Relaxed surfaces of Li5NbO5 (C2/m)

Miller indices refer to the conventional cell with roughly a = 9.9 Å, b = 4.1 Å, c = 5.9 Å, beta = 108.9°. A slab's termination, or an adsorbate's site, needn't be the most stable one. Unless it was free, the lattice is the bulk crystal's, which may come from another functional.

A (010) slab (30 Li, 6 Nb and 30 O atoms), relaxed in r2SCAN:
66
Lattice="5.787 0 0 -2.6769 9.1586 0 0 0 24.8053" pbc="T T F"
Li 0 0 7.003
O 1.646 1.459 7.209
O 1.465 7.7 7.209
Li 3.145 2.773 7.308
O -1.338 4.579 7.267
Li -0.035 6.386 7.308
O 4.374 1.286 7.367
Li 0.037 2.517 7.43
Li 3.073 6.642 7.43
O -1.264 7.873 7.367
Nb 2.894 0 7.566
Nb -1.338 4.579 9.119
O 0.023 3.127 9.336
O 3.007 3.232 9.346
O 0.103 5.926 9.346
O 3.087 6.032 9.336
O 2.894 0 9.415
Li 4.324 1.756 9.415
Li 1.58 1.971 9.429
Li 1.555 4.579 9.355
Li 1.53 7.187 9.429
Li -1.214 7.402 9.415
Li 3.066 2.834 11.35
Li 0.044 6.325 11.35
Li 0 0 11.363
O 4.353 1.333 11.393
O 1.553 1.447 11.388
Li -0.006 2.634 11.371
O -1.338 4.579 11.355
Li 3.116 6.524 11.371
O 1.557 7.712 11.388
O -1.243 7.825 11.393
Nb 2.894 0 11.574
Nb -1.338 4.579 13.232
Li 1.561 1.945 13.434
O 0.002 3.133 13.418
O 2.989 3.246 13.412
Li 1.555 4.579 13.443
O 0.121 5.913 13.412
O 3.108 6.026 13.418
Li 1.549 7.214 13.434
O 2.894 0 13.451
Li 4.276 1.746 13.456
Li -1.166 7.413 13.456
Li 0 0 15.45
Li -0.025 2.608 15.377
Li 3.018 2.823 15.39
O -1.338 4.579 15.39
Li 0.092 6.335 15.39
Li 3.135 6.55 15.377
O 4.335 1.347 15.46
O 1.532 1.452 15.469
O 1.578 7.706 15.469
O -1.225 7.812 15.46
Nb 2.894 0 15.687
Nb -1.338 4.579 17.239
Li 1.518 2.062 17.375
O 2.968 3.294 17.438
O 0.142 5.865 17.438
Li 1.592 7.096 17.375
O 2.894 0 17.539
Li 4.197 1.807 17.497
Li -1.087 7.352 17.497
O -0.091 3.121 17.596
O 3.201 6.038 17.596
Li 1.555 4.579 17.803

A (110) slab (30 Li, 6 Nb and 30 O atoms), relaxed in r2SCAN:
66
Lattice="6.5498 0 0 0.9285 8.8337 0 0 0 25.8003" pbc="T T F"
O 6.596 5.805 7.384
Li 6.715 3.996 8.082
Li 5.011 1.428 8.234
Li 1.934 5.896 8.192
Li 3.87 8.221 8.17
O 6.723 2.054 8.54
O 3.829 6.401 8.535
O 5.708 8.462 8.575
O 1.957 4.09 8.813
Nb 5.783 6.494 8.851
Li 3.84 4.428 8.993
Li 1.068 8.658 9.067
Nb 1.874 2.267 9.419
O 3.837 2.274 9.444
O 1.979 0.273 9.54
O 5.656 4.692 9.733
O 1.017 6.784 9.766
Li 3.843 0.334 10.218
Li 2.857 7.229 10.205
Li 5.503 2.899 10.251
Li 0.956 4.906 10.375
O 5.073 7.129 11.021
O 1.414 2.59 11.175
Li 5.353 5.04 11.669
Li 7.237 6.981 11.716
Li 1.61 0.63 11.787
Li 3.451 2.609 12.016
O 2.523 7.508 12.241
O 3.488 0.737 12.31
O 5.329 3.054 12.258
O 0.673 5.123 12.346
Nb 4.459 7.621 12.705
Li 5.322 1.039 12.9
Li 2.512 5.456 12.9
Nb 0.564 3.292 13.095
O 0.607 1.341 13.49
O 4.35 5.789 13.454
O 6.244 7.858 13.543
O 2.5 3.404 13.56
Li 1.572 8.303 13.785
Li 2.484 1.448 14.014
Li 4.336 3.931 14.085
Li 6.22 5.873 14.131
O 3.609 8.322 14.625
O 6.5 3.784 14.779
Li 4.067 6.006 15.425
Li 6.07 8.013 15.549
Li 0.251 1.745 15.582
Li 2.166 3.684 15.595
O 4.006 4.128 16.034
O 5.917 6.221 16.067
O 2.115 1.805 16.26
O 1.186 8.638 16.357
Nb 3.149 8.646 16.381
Li 3.955 2.254 16.734
Li 1.183 6.485 16.807
Nb 5.79 4.418 16.949
O 3.066 6.822 16.988
O 5.864 2.45 17.226
O 3.922 0.025 17.26
O 1.194 4.511 17.265
Li 5.633 0.65 17.566
Li 1.153 2.691 17.63
Li 3.089 5.016 17.608
Li 4.857 6.916 17.719
O 4.977 5.107 18.416
